Relaxed structures from a DFT study of interstitial H in amorphous Ga-Zn oxide (Ga:Zn = 1:5)

They can include metastable forms and reference structures, such as a clean host or a free molecule. Learned potentials proposed many of the starting structures, and made any amorphous part.

A periodic cell (Ga12HO78Zn60, charge -1), relaxed in HSE06:
151
Lattice="12.2873 0 0 0 12.2873 0 0 0 12.2873" pbc="T T T"
Zn 10.168 3.321 0.034
O 5.554 3.904 0.037
Zn 11.412 5.873 0.062
Zn 8.322 0.607 0.16
O 7.174 8.595 0.16
Zn 2.38 11.942 0.275
Zn 11.464 0.66 0.353
O 1.032 6.194 0.353
O 9.772 7.037 0.352
Zn 3.648 9.43 0.679
O 4.885 10.785 0.657
O 3.657 1.059 0.907
O 12.16 8.944 0.894
O 8.794 2.314 0.971
O 4.258 5.96 1.116
O 1.768 3.399 1.174
Zn 8.786 5.514 1.169
Zn 2.444 5.214 1.345
Zn 9.156 10.276 1.273
O 7.644 11.515 1.386
O 10.583 11.532 1.386
O 10.677 4.658 1.467
Zn 1.107 7.582 1.753
Zn 10.672 7.959 1.82
Zn 5.63 4.673 1.868
Zn 7.108 7.932 1.992
O 2.784 8.458 1.982
Zn 12.141 10.518 1.975
O 1.644 11.328 2.02
Zn 4.617 12.054 2.044
Zn 12.28 3.379 2.076
O 11.798 1.513 2.155
Zn 2.965 2.303 2.244
O 7.264 5.962 2.2
O 9.03 8.773 2.553
Zn 4.143 7.128 2.757
O 5.506 8.488 2.848
Zn 8.632 2.638 2.944
O 11.899 6.96 2.882
O 4.355 3.439 3
Zn 10.432 0.246 3.095
O 5.851 0.826 3.124
Zn 0.853 0.432 3.171
O 2.514 6.035 3.201
Zn 2.368 9.913 3.211
Ga 7.327 12.014 3.196
O 6.985 3.557 3.471
Zn 10.902 5.163 3.466
O 8.726 0.778 3.65
O 0.388 4.292 3.739
O 3.943 11.022 3.667
O 11.807 11.325 3.8
O 2.273 1.508 3.923
Ga 5.619 2.45 3.953
O 10.034 3.434 4.037
Ga 5.207 9.72 4.141
Zn 3.575 4.783 4.234
Zn 7.05 5.453 4.194
Zn 0.907 6.264 4.218
O 6.871 10.55 4.245
O 5.108 5.94 4.399
Zn 9.322 8.456 4.368
O 1.457 9.018 4.636
O 10.047 6.601 4.715
Zn 1.213 2.962 4.837
H 9.183 6.16 4.905
Zn 3.175 0.077 4.978
Zn 0.364 10.403 5.293
Ga 10.39 2.552 5.554
O 4.531 8.824 5.62
O 5.023 2.129 5.688
O 2.639 4.02 5.76
Zn 4.883 6.901 6.05
O 9.126 9.345 5.984
O 1.252 12.137 5.952
O 12.154 2.389 6.134
O 0.519 6.356 6.069
Zn 2.428 8.397 6.15
Zn 7.506 10.414 6.086
O 10.195 0.723 6.17
Zn 7.813 6.186 6.427
Zn 11.031 6.594 6.525
O 4.16 11.591 6.53
O 7.319 12.284 6.538
O 8.849 2.899 6.601
Ga 11.896 0.283 6.794
Ga 3.782 2.972 6.774
Zn 5.544 0.592 6.907
O 11.667 10.674 6.971
Ga 8.608 1.086 7.101
Zn 1.815 5.367 7.056
O 3.143 6.823 7.115
Zn 4.689 9.828 7.324
O 6.237 6.592 7.42
Ga 10.215 9.672 7.395
Zn 2.393 11.611 7.447
O 9.539 5.795 7.549
O 2.684 1.766 7.615
O 2.121 9.644 7.636
O 6.649 9.525 7.658
Zn 0.867 2.487 7.87
O 11.121 8.137 7.925
O 4.329 4.02 8.142
Ga 9.073 4.034 8.056
Zn 5.86 4.996 8.53
Zn 0.463 9.159 8.509
O 12.073 0.919 8.575
O 1.221 4.243 8.616
O 5.44 0.989 8.809
O 9.427 10.521 8.812
O 8.48 1.156 8.928
O 10.507 3.321 8.884
Zn 6.159 7.845 8.93
O 7.561 4.232 8.998
Zn 3.226 7.343 8.994
Zn 7.527 10.379 9.025
O 4.458 8.879 9.105
Zn 10.274 6.889 9.201
Zn 3.592 1.209 9.315
O 2.584 11.828 9.371
Zn 10.36 1.567 9.614
Zn 3 4.114 9.557
Ga 6.897 0.773 9.85
Zn 11.894 4.252 9.797
Zn 3.012 9.96 9.824
O 8.554 7.425 9.924
O 1.514 8.248 9.944
Zn 0.755 12.141 9.937
O 12.008 10.446 10.102
O 5.948 6.275 10.176
O 3.113 5.884 10.339
Zn 7.79 5.627 10.354
O 11.61 6.079 10.367
Ga 10.239 10.894 10.445
O 7.136 11.328 10.557
O 3.122 2.534 10.706
Zn 1.295 6.516 10.764
O 10.058 0.353 11.14
O 11.819 3.085 11.393
O 6.676 1.515 11.506
Zn 0.671 9.35 11.475
Zn 4.746 5.732 11.563
Ga 8.72 8.153 11.586
O 0.879 0.595 11.724
O 8.657 4.591 11.726
O 9.56 9.765 11.684
O 2.429 10.188 11.67
Zn 1.412 2.493 11.761
Zn 4.666 2.213 11.981
Zn 7.341 3.245 12.054
Zn 6.56 10.448 12.21

A periodic cell (Ga12HO78Zn60, charge -1), relaxed in r2SCAN:
151
Lattice="12.2873 0 0 0 12.2873 0 0 0 12.2873" pbc="T T T"
Zn 8.353 0.562 0.071
Zn 11.406 5.886 0.102
O 7.144 8.682 0.064
O 9.802 7.087 0.339
Zn 11.472 0.684 0.391
Zn 2.375 12.006 0.38
O 1.012 6.257 0.452
O 4.941 11.058 0.544
O 8.877 2.263 0.834
Zn 3.836 9.625 0.788
O 3.617 1.182 0.946
Zn 8.742 5.57 1.11
O 4.205 5.989 1.065
O 12.266 8.844 1.11
O 1.69 3.428 1.236
Zn 9.198 10.302 1.326
Zn 2.449 5.181 1.351
O 10.652 11.521 1.407
O 7.68 11.553 1.404
O 10.617 4.695 1.474
Zn 5.604 4.658 1.699
Zn 1.425 7.643 1.734
O 7.173 6.163 1.942
Zn 10.676 7.945 1.863
Zn 7.206 8.113 1.953
Zn 4.742 12.267 2.017
Zn 12.171 3.443 2.137
O 2.99 8.607 2.055
Zn 12.165 10.502 2.095
O 1.631 11.39 2.103
O 11.788 1.551 2.197
Zn 2.939 2.371 2.339
O 9.026 8.825 2.587
Zn 4.306 7.2 2.681
O 5.577 8.697 2.722
Zn 8.627 2.616 2.765
O 6.998 3.667 2.827
O 4.34 3.531 3.039
Zn 10.441 0.267 3.103
O 2.357 6.199 3.147
O 5.935 1.003 3.167
Ga 7.351 12.098 3.207
Zn 0.826 0.463 3.311
Zn 2.443 10.043 3.296
Zn 10.522 5.128 3.629
O 11.101 7.015 3.557
O 4.029 11.178 3.63
O 8.759 0.846 3.679
O 0.196 4.45 3.764
Zn 7.041 5.459 3.837
O 11.779 11.345 3.861
O 2.196 1.598 3.991
Ga 5.756 2.696 4.021
O 9.9 3.374 4.018
Zn 0.678 6.36 4.128
Ga 5.254 9.828 4.107
Zn 3.547 4.939 4.17
O 5.141 6.084 4.233
Zn 9.409 7.961 4.301
O 6.908 10.674 4.326
O 1.412 8.989 4.522
O 8.563 6.247 4.72
Zn 1.123 3.103 4.805
Zn 3.466 0.321 4.946
H 6.339 3.593 5.224
Zn 0.376 10.37 5.313
O 4.583 8.86 5.527
O 4.719 1.768 5.626
Ga 10.322 2.529 5.555
O 2.663 4.06 5.674
Zn 4.958 6.978 5.947
O 1.076 12.152 6.045
O 12.056 2.676 6.121
O 0.666 6.524 6.077
Zn 2.217 8.23 6.102
O 9.006 8.788 6.123
Zn 7.533 10.189 6.076
O 10.16 0.718 6.239
Zn 8.175 6.71 6.55
O 8.784 2.865 6.612
O 4.118 11.517 6.562
Ga 3.721 2.894 6.711
Ga 11.751 0.076 6.922
Zn 11.319 6.457 6.856
O 11.492 10.505 6.898
O 7.367 12.032 6.917
Zn 5.542 0.469 6.961
Zn 1.945 5.346 7.02
O 3.246 6.828 7.072
Ga 8.582 1.067 7.197
O 6.397 6.622 7.223
Zn 4.587 9.761 7.286
Ga 10.134 9.44 7.448
Zn 2.334 11.548 7.386
O 1.976 9.574 7.485
O 9.694 5.797 7.55
O 2.585 1.795 7.658
O 6.61 9.46 7.676
Zn 0.751 2.454 7.79
O 4.32 4.031 8.015
Ga 9.072 4.037 8.029
O 11.188 8.057 8.115
Zn 5.874 5.029 8.296
O 1.216 4.255 8.523
O 11.991 0.87 8.618
Zn 0.487 9.172 8.614
O 5.388 1.021 8.825
Zn 6.167 7.878 8.838
O 9.412 10.448 8.812
Zn 7.474 10.632 8.842
O 10.503 3.357 8.902
O 7.543 4.315 8.909
O 8.452 1.293 9.015
Zn 3.231 7.337 8.975
O 4.395 8.901 9.081
Zn 3.514 1.164 9.302
O 2.548 11.748 9.337
Zn 10.298 6.837 9.38
Zn 3.002 4.074 9.469
Zn 10.359 1.624 9.694
Zn 11.969 4.235 9.762
Ga 6.847 0.868 9.886
O 8.559 7.388 9.928
O 5.874 6.32 10.014
O 1.575 8.294 10.046
Zn 3.062 9.966 9.984
Zn 0.757 12.148 9.976
O 12.031 10.422 10.168
Zn 7.682 5.625 10.343
O 3.067 5.851 10.288
O 11.685 6.039 10.435
Ga 10.234 10.874 10.434
O 7.22 11.416 10.52
O 3.072 2.536 10.676
Zn 1.324 6.538 10.827
O 10.081 0.33 11.143
O 11.834 3.076 11.35
Zn 4.713 5.757 11.465
O 6.597 1.534 11.572
Ga 8.713 8.197 11.564
Zn 0.688 9.376 11.6
O 8.624 4.606 11.683
O 9.635 9.762 11.733
O 0.887 0.609 11.753
Zn 1.413 2.513 11.803
O 2.442 10.224 11.808
Zn 4.623 2.251 11.935
Zn 7.324 3.248 12.104
O 5.51 3.976 12.127
Zn 10.183 3.38 12.241
Zn 6.605 10.532 12.153

A periodic cell (Ga12HO78Zn60, charge -1), relaxed in HSE06:
151
Lattice="12.2873 0 0 0 12.2873 0 0 0 12.2873" pbc="T T T"
Zn 8.342 0.568 0.071
Zn 11.418 5.886 0.096
O 7.162 8.683 0.066
O 9.818 7.088 0.349
Zn 11.472 0.678 0.38
Zn 2.377 12.007 0.377
O 1.018 6.27 0.453
O 4.949 11.039 0.555
O 8.876 2.262 0.833
Zn 3.825 9.616 0.768
O 3.629 1.176 0.944
Zn 8.743 5.58 1.096
O 4.205 5.997 1.065
O 12.275 8.84 1.13
O 1.724 3.427 1.222
Zn 9.198 10.304 1.325
Zn 2.448 5.194 1.35
O 10.662 11.512 1.397
O 7.685 11.556 1.407
O 10.627 4.69 1.465
Zn 5.602 4.668 1.699
Zn 1.434 7.643 1.758
O 7.179 6.16 1.947
Zn 10.684 7.94 1.88
Zn 7.217 8.109 1.951
Zn 4.753 12.26 2.012
Zn 12.204 3.433 2.09
O 3.003 8.609 2.06
Zn 12.175 10.507 2.097
O 1.646 11.378 2.099
O 11.796 1.549 2.179
Zn 2.955 2.366 2.335
O 9.042 8.827 2.59
Zn 4.319 7.207 2.679
O 5.595 8.692 2.731
Zn 8.626 2.61 2.77
O 6.999 3.667 2.819
O 4.342 3.534 3.037
Zn 10.45 0.271 3.082
O 2.333 6.204 3.143
O 5.943 1.001 3.173
Ga 7.358 12.1 3.209
Zn 0.836 0.462 3.281
Zn 2.466 10.041 3.303
Zn 10.561 5.087 3.575
O 11.093 6.985 3.566
O 4.051 11.176 3.633
O 8.769 0.839 3.668
O 0.213 4.407 3.739
Zn 7.029 5.459 3.842
O 11.786 11.363 3.852
O 2.206 1.584 3.982
Ga 5.762 2.703 4.005
O 9.89 3.373 4.032
Zn 0.664 6.308 4.142
Ga 5.276 9.828 4.101
Zn 3.539 4.941 4.158
O 5.123 6.086 4.235
Zn 9.393 7.942 4.299
O 6.921 10.679 4.323
O 1.417 9.022 4.538
O 8.511 6.275 4.745
Zn 1.128 3.075 4.811
Zn 3.506 0.327 4.937
H 6.333 3.597 5.22
Zn 0.361 10.396 5.31
O 4.625 8.874 5.529
O 4.731 1.778 5.633
Ga 10.318 2.541 5.566
O 2.662 4.056 5.666
Zn 4.948 6.989 5.947
O 12.045 2.701 6.127
O 0.653 6.511 6.079
Zn 2.168 8.224 6.122
O 9.008 8.793 6.131
Zn 7.535 10.189 6.077
O 1.049 12.166 6.07
O 10.154 0.736 6.247
O 8.785 2.873 6.624
Zn 8.16 6.723 6.571
O 4.11 11.521 6.571
Ga 3.726 2.903 6.702
Ga 11.727 0.069 6.934
Zn 11.307 6.47 6.863
O 11.464 10.509 6.886
O 7.365 12.041 6.909
Zn 5.536 0.474 6.969
Zn 1.942 5.335 7.014
O 3.227 6.832 7.069
Ga 8.571 1.075 7.186
O 6.377 6.635 7.235
Zn 4.614 9.767 7.278
Zn 2.322 11.525 7.373
Ga 10.128 9.44 7.452
O 1.944 9.565 7.507
O 9.686 5.793 7.559
O 2.592 1.814 7.651
O 6.62 9.473 7.693
Zn 0.756 2.446 7.778
O 4.318 4.04 8.002
Ga 9.064 4.041 8.039
O 11.178 8.059 8.117
Zn 5.87 5.039 8.302
O 1.205 4.247 8.525
O 11.977 0.87 8.618
Zn 0.468 9.164 8.645
O 5.387 1.02 8.831
Zn 6.148 7.886 8.842
O 9.425 10.445 8.823
Zn 7.497 10.657 8.837
O 10.472 3.361 8.939
O 7.534 4.314 8.909
O 8.439 1.279 9.002
Zn 3.224 7.339 8.971
O 4.385 8.903 9.072
Zn 3.508 1.16 9.283
O 2.532 11.752 9.324
Zn 10.303 6.83 9.383
Zn 2.998 4.067 9.452
Zn 10.337 1.601 9.667
Zn 11.962 4.22 9.77
Ga 6.84 0.871 9.887
O 5.873 6.328 10.022
O 8.577 7.378 9.954
Zn 3.042 9.97 9.96
Zn 0.749 12.146 9.975
O 1.57 8.289 10.061
O 12.029 10.42 10.184
Zn 7.678 5.627 10.336
O 3.066 5.843 10.279
O 11.693 6.031 10.431
Ga 10.236 10.871 10.444
O 7.209 11.425 10.519
O 3.079 2.531 10.665
Zn 1.33 6.528 10.829
O 10.077 0.326 11.137
O 11.848 3.099 11.383
Zn 4.707 5.752 11.464
O 6.6 1.541 11.564
Ga 8.728 8.193 11.576
Zn 0.698 9.373 11.616
O 0.891 0.609 11.749
O 8.613 4.607 11.685
O 9.638 9.759 11.734
Zn 1.425 2.508 11.796
O 2.449 10.227 11.795
Zn 4.623 2.255 11.927
Zn 7.319 3.249 12.118
O 5.507 3.978 12.135
Zn 10.168 3.388 12.232
Zn 6.609 10.529 12.152

A periodic cell (Ga12HO78Zn60, charge -1), relaxed in r2SCAN:
151
Lattice="12.2873 0 0 0 12.2873 0 0 0 12.2873" pbc="T T T"
Zn 11.421 5.698 0.014
Zn 8.316 0.561 0.128
Zn 10.182 3.318 0.051
O 7.125 8.528 0.198
O 9.761 6.985 0.296
Zn 2.228 12.112 0.283
Zn 11.385 0.668 0.439
O 1.001 6.209 0.37
Zn 3.495 9.596 0.522
O 4.966 10.618 0.848
O 3.641 1.067 0.908
O 8.839 2.263 0.919
O 12.082 8.982 0.872
O 4.21 5.91 1.029
Zn 8.785 5.496 1.204
O 1.696 3.393 1.298
Zn 2.382 5.191 1.327
Zn 9.136 10.239 1.315
O 7.625 11.492 1.353
O 10.538 11.526 1.44
O 10.616 4.684 1.579
Zn 0.967 7.594 1.743
Zn 5.637 4.66 1.799
Zn 10.601 7.922 1.759
O 2.623 8.575 1.808
Zn 7.103 7.91 2.045
Zn 12.11 10.511 2.01
O 1.598 11.397 2.016
Zn 4.547 12.023 2.045
O 11.745 1.528 2.236
Zn 12.158 3.43 2.234
O 7.214 5.909 2.197
Zn 2.979 2.327 2.274
Zn 3.948 7.291 2.357
O 8.97 8.725 2.575
Zn 8.697 2.562 2.882
O 4.382 3.505 3.005
O 11.807 7.064 2.976
O 5.786 0.797 3.108
O 5.475 8.186 3.074
Zn 10.396 0.179 3.203
Zn 0.825 0.473 3.236
O 2.538 6.131 3.168
Zn 2.295 9.939 3.188
Ga 7.266 11.974 3.157
O 7.036 3.459 3.403
O 8.669 0.728 3.649
Zn 10.754 5.268 3.666
O 3.901 10.963 3.665
O 11.819 11.3 3.833
O 2.283 1.543 3.949
Ga 5.626 2.432 3.932
O 0.331 4.427 3.856
O 10.049 3.386 4.016
H 5.376 6.737 4.024
Zn 7.313 5.256 4.145
Zn 3.596 4.895 4.183
Zn 0.905 6.375 4.223
Ga 5.144 9.649 4.169
O 6.803 10.486 4.178
Zn 9.444 8.305 4.377
O 5.263 5.921 4.581
O 1.49 8.984 4.626
Zn 1.234 3.042 4.845
Zn 3.171 0.075 4.968
O 9.96 6.573 5
Zn 0.378 10.341 5.315
Ga 10.412 2.549 5.557
O 5.044 2.133 5.674
O 2.704 4.094 5.718
O 4.52 8.772 5.676
O 9.176 9.415 5.899
O 1.264 12.117 5.914
Zn 7.52 10.395 6.001
O 10.207 0.7 6.129
O 12.182 2.393 6.127
O 0.726 6.586 6.129
Zn 8.251 6.098 6.206
Zn 2.367 8.279 6.201
Zn 5.027 6.949 6.281
O 7.3 12.275 6.449
Zn 11.169 6.67 6.536
O 4.158 11.575 6.509
O 8.893 2.889 6.64
Ga 3.811 3.002 6.748
Ga 11.912 0.272 6.773
Zn 5.538 0.578 6.887
O 11.7 10.667 6.99
Ga 8.598 1.056 7.05
Zn 1.904 5.393 7.076
O 3.28 6.799 7.218
O 6.593 6.55 7.327
Zn 4.689 9.826 7.344
Ga 10.204 9.688 7.364
Zn 2.384 11.588 7.416
O 2.69 1.811 7.585
O 9.692 5.71 7.622
O 6.671 9.52 7.593
O 2.13 9.617 7.644
Zn 0.863 2.485 7.88
O 11.117 8.165 7.948
O 4.383 4.048 8.121
Ga 9.114 3.994 8.131
Zn 5.985 4.981 8.392
Zn 0.459 9.162 8.532
O 12.06 0.918 8.557
O 1.24 4.259 8.575
O 5.405 0.984 8.788
O 9.406 10.519 8.8
O 8.449 1.084 8.889
Zn 6.36 7.828 8.855
O 10.518 3.261 9.017
Zn 7.499 10.38 8.991
O 7.582 4.142 9.068
Zn 3.387 7.329 9.093
O 4.535 8.907 9.141
Zn 10.23 6.909 9.198
Zn 3.558 1.236 9.299
O 2.544 11.863 9.321
Zn 3.03 4.126 9.527
Zn 10.306 1.469 9.576
Zn 11.91 4.342 9.731
Ga 6.861 0.747 9.833
Zn 2.984 9.97 9.751
O 8.468 7.445 9.889
O 1.558 8.321 10.005
Zn 0.734 12.163 9.952
O 5.917 6.253 10.068
O 11.983 10.469 10.104
O 11.618 6.167 10.331
Zn 7.76 5.608 10.364
O 3.075 5.874 10.363
Ga 10.205 10.862 10.448
O 7.085 11.293 10.544
O 3.078 2.559 10.714
Zn 1.272 6.572 10.77
O 10.027 0.331 11.15
O 6.651 1.49 11.498
O 11.896 3.537 11.543
Zn 4.759 5.686 11.484
Zn 0.635 9.383 11.483
Ga 8.67 8.12 11.589
O 2.325 10.412 11.585
O 0.743 0.76 11.7
O 8.648 4.589 11.738
O 9.486 9.757 11.695
Zn 1.359 2.642 11.796
Zn 4.646 2.208 11.957
Zn 7.353 3.22 11.966
Zn 6.561 10.396 12.193
O 5.557 3.893 12.263

A periodic cell (Ga12HO78Zn60, charge -1), relaxed in HSE06:
151
Lattice="12.2873 0 0 0 12.2873 0 0 0 12.2873" pbc="T T T"
Zn 10.162 3.344 0.049
Zn 11.429 5.704 0.021
Zn 8.306 0.564 0.127
O 7.148 8.539 0.21
O 9.772 6.992 0.303
Zn 2.236 12.109 0.281
Zn 11.386 0.664 0.424
O 1.009 6.209 0.365
Zn 3.501 9.595 0.521
O 4.96 10.635 0.83
O 3.642 1.07 0.913
O 8.832 2.261 0.915
O 12.09 8.987 0.871
O 4.216 5.907 1.04
Zn 8.785 5.509 1.194
O 1.703 3.395 1.296
Zn 2.384 5.195 1.333
Zn 9.13 10.24 1.314
O 7.625 11.494 1.361
O 10.54 11.521 1.427
O 10.612 4.686 1.579
Zn 0.98 7.601 1.728
Zn 5.642 4.655 1.812
Zn 10.614 7.922 1.769
O 2.639 8.576 1.809
Zn 12.113 10.521 2
O 1.603 11.389 2.011
Zn 4.555 12.026 2.045
Zn 7.108 7.906 2.053
O 11.744 1.529 2.216
Zn 12.159 3.433 2.219
O 7.221 5.913 2.195
Zn 2.978 2.327 2.277
Zn 3.947 7.282 2.368
O 8.989 8.728 2.583
Zn 8.684 2.555 2.887
O 4.373 3.498 3.017
O 11.834 7.058 2.953
O 5.789 0.795 3.12
O 5.472 8.196 3.072
Zn 10.399 0.188 3.174
Zn 0.822 0.471 3.212
O 2.53 6.126 3.169
Zn 2.31 9.936 3.189
Ga 7.266 11.974 3.164
O 7.016 3.459 3.369
O 8.672 0.719 3.642
Zn 10.749 5.252 3.678
O 3.908 10.963 3.667
O 11.818 11.312 3.823
O 2.272 1.533 3.945
Ga 5.622 2.433 3.93
O 0.322 4.407 3.854
O 10.046 3.365 4.018
H 5.375 6.742 4.022
Zn 3.591 4.895 4.183
Zn 7.324 5.247 4.152
Zn 0.889 6.353 4.215
Ga 5.148 9.65 4.17
O 6.801 10.491 4.183
Zn 9.436 8.296 4.391
O 5.24 5.933 4.573
O 1.493 9.01 4.635
Zn 1.232 3.033 4.851
Zn 3.16 0.065 4.971
O 10.018 6.588 4.989
Zn 0.368 10.36 5.305
Ga 10.408 2.546 5.562
O 5.055 2.149 5.675
O 2.703 4.088 5.717
O 4.526 8.782 5.676
O 9.174 9.416 5.91
O 1.256 12.125 5.928
Zn 7.52 10.398 6.007
O 10.204 0.707 6.139
O 12.173 2.393 6.128
O 0.734 6.579 6.123
Zn 8.242 6.088 6.212
Zn 2.354 8.278 6.205
Zn 5.022 6.954 6.272
O 7.3 12.282 6.447
Zn 11.178 6.678 6.539
O 4.152 11.581 6.515
O 8.9 2.886 6.648
Ga 3.818 3.01 6.745
Ga 11.903 0.27 6.777
Zn 5.536 0.584 6.881
Ga 8.592 1.06 7.046
O 11.689 10.672 6.982
Zn 1.907 5.389 7.071
O 3.274 6.801 7.218
O 6.563 6.568 7.35
Zn 4.7 9.827 7.342
Ga 10.208 9.688 7.365
Zn 2.378 11.565 7.412
O 2.698 1.824 7.578
O 9.699 5.707 7.622
O 6.67 9.54 7.611
O 2.116 9.606 7.657
Zn 0.869 2.482 7.865
O 11.117 8.169 7.95
Ga 9.115 3.998 8.13
O 4.384 4.051 8.116
Zn 5.981 4.991 8.401
O 12.059 0.918 8.553
O 1.232 4.253 8.576
Zn 0.453 9.156 8.552
O 5.409 0.983 8.785
O 9.425 10.512 8.808
O 8.443 1.07 8.88
Zn 6.324 7.829 8.862
O 10.501 3.26 9.03
Zn 7.525 10.397 8.993
O 7.585 4.152 9.057
Zn 3.367 7.331 9.089
O 4.525 8.905 9.143
Zn 10.236 6.904 9.196
Zn 3.558 1.232 9.281
O 2.539 11.864 9.313
Zn 3.026 4.118 9.516
Zn 10.298 1.459 9.557
Zn 11.901 4.326 9.74
Zn 2.978 9.974 9.745
Ga 6.857 0.748 9.83
O 8.49 7.438 9.912
Zn 0.734 12.166 9.949
O 1.558 8.312 10.014
O 5.92 6.258 10.091
O 11.986 10.47 10.111
O 11.623 6.154 10.331
Zn 7.76 5.611 10.355
O 3.077 5.864 10.359
Ga 10.212 10.861 10.456
O 7.075 11.3 10.541
O 3.081 2.552 10.707
Zn 1.275 6.557 10.766
O 10.03 0.328 11.141
O 6.652 1.492 11.488
Zn 4.753 5.678 11.492
Zn 0.647 9.391 11.486
O 11.89 3.518 11.551
Ga 8.684 8.122 11.599
O 2.339 10.409 11.581
O 0.751 0.752 11.699
O 8.632 4.592 11.742
O 9.489 9.759 11.694
Zn 1.361 2.633 11.803
Zn 4.642 2.208 11.952
Zn 7.344 3.218 11.987
Zn 6.563 10.399 12.196
O 5.552 3.887 12.279
